Relaxed structures: Fm-3m Ir(111) on P63/mmc WS2(0001)

4 cells of Ir(111) on 3 of WS2(0001), with [1-10] along [1-100]; the film is strained by +1.2% and +1.2% in the plane and −0.4% along its normal. The learned potential PET-MAD placed the film on the substrate, for up to three pairs of terminations. DFT then relaxed up to 6 Å on each side of the interface, with the rest of the substrate held and the rest of the film rigid, and the same atoms of each slab alone.

The interface (Ir24S24W12), relaxed in r2SCAN+rVV10:
60
Lattice="0 5.4861 0 -4.7511 -2.7431 0 0 0 48" pbc="T T F"
S -4.75 0.913 6.524
S -1.582 0.913 6.524
S -3.166 3.656 6.524
W -3.168 1.827 8.086
W -0.001 1.827 8.086
W -1.584 4.57 8.086
S -3.167 -1.829 9.648
S -1.584 0.914 9.648
S 0 3.657 9.648
S -1.584 -0.914 12.701
S -3.167 1.829 12.701
S 0 1.829 12.701
W -3.167 -1.829 14.262
W -1.584 0.914 14.262
W 0 3.657 14.262
S -1.584 -0.914 15.824
S -3.167 1.829 15.824
S 0 1.829 15.824
S -3.167 -1.829 18.91
S -1.584 0.914 18.91
S 0 3.657 18.91
W -1.584 -0.914 20.472
W -3.167 1.829 20.472
W 0 1.829 20.472
S -3.167 -1.829 22.034
S -1.584 0.914 22.034
S 0 3.657 22.034
S -3.196 1.815 25.112
S -0.005 1.861 25.113
S -1.562 4.561 25.11
W -3.169 -1.826 26.645
W -1.587 0.915 26.649
W -0.005 3.662 26.731
S -1.678 -0.86 28.256
S -0.004 1.727 28.252
S -3.082 1.883 28.253
Ir -2.332 -0.492 30.528
Ir -0.009 1.003 30.526
Ir -2.466 2.241 30.525
Ir -0.029 3.666 30.647
Ir -3.937 -0.421 32.738
Ir -1.59 0.934 32.741
Ir -3.997 2.334 32.733
Ir -1.606 3.644 32.742
Ir -3.179 -1.805 34.915
Ir -0.804 -0.438 34.923
Ir -3.178 0.938 34.92
Ir -0.8 2.308 34.922
Ir -2.382 -0.426 37.136
Ir -0.007 0.945 37.136
Ir -2.382 2.317 37.136
Ir -0.007 3.688 37.136
Ir -3.964 -0.428 39.326
Ir -1.588 0.943 39.326
Ir -3.964 2.315 39.326
Ir -1.588 3.686 39.326
Ir -3.171 -1.801 41.47
Ir -0.795 -0.429 41.47
Ir -3.171 0.942 41.47
Ir -0.795 2.314 41.47

The strained slab of Fm-3m Ir(111) alone (Ir24), relaxed in r2SCAN+rVV10:
24
Lattice="0 5.4861 0 -4.7511 -2.7431 0 0 0 24" pbc="T T F"
Ir -2.401 -0.457 6.562
Ir -0.025 0.914 6.562
Ir -2.401 2.286 6.562
Ir -0.025 3.658 6.562
Ir -3.973 -0.436 8.711
Ir -1.598 0.935 8.711
Ir -3.973 2.307 8.711
Ir -1.598 3.678 8.711
Ir -3.179 -1.804 10.9
Ir -0.804 -0.432 10.9
Ir -3.179 0.939 10.9
Ir -0.804 2.311 10.9
Ir -2.391 -0.436 13.114
Ir -0.016 0.935 13.114
Ir -2.391 2.307 13.114
Ir -0.016 3.678 13.114
Ir -3.973 -0.439 15.304
Ir -1.598 0.933 15.304
Ir -3.973 2.305 15.304
Ir -1.598 3.676 15.304
Ir -3.18 -1.811 17.448
Ir -0.804 -0.44 17.448
Ir -3.18 0.932 17.448
Ir -0.804 2.304 17.448
